Relaxed structures from a DFT study of gaseous AlEt2Cl; name: chlorodiethylaluminium

They can include metastable forms and fragments. An ion may have rearranged or come apart. Learned potentials proposed many of the starting structures.

The cation of AlEt2Cl (1 Al, 4 C, 1 Cl and 10 H atoms, charge +1, doublet), relaxed in ωB97X-D3(BJ):
16
pbc="F F F"
Al 1.221 -0.592 0.415
C -1.624 -1.215 0.037
C -0.225 -1.836 0.081
H -2.378 -2 -0.127
H -1.887 -0.708 0.979
H -1.734 -0.492 -0.787
H 0.02 -2.363 -0.857
H -0.124 -2.573 0.899
C 0.284 2.019 0.169
C 0.936 1.139 -0.848
H 0.918 2.226 1.046
H -0.715 1.67 0.476
H 0.117 3.001 -0.327
H 0.326 0.755 -1.678
H 2.002 1.3 -1.077
Cl 2.862 -0.329 1.599

The anion of AlEt2Cl (1 Al, 4 C, 1 Cl and 10 H atoms, charge -1, doublet), relaxed in ωB97X-D3(BJ):
16
pbc="F F F"
Al 0.512 0.302 0.307
C -1.05 -0.47 2.761
C -0.809 -0.839 1.293
H -0.123 -0.568 3.353
H -1.822 -1.092 3.257
H -1.37 0.583 2.852
H -1.761 -0.761 0.728
H -0.497 -1.899 1.213
C 1.396 0.764 -2.533
C 0.546 -0.152 -1.645
H 1.075 1.816 -2.431
H 2.459 0.731 -2.237
H 1.349 0.509 -3.611
H 0.872 -1.205 -1.762
H -0.51 -0.123 -1.984
Cl -0.267 2.405 0.438
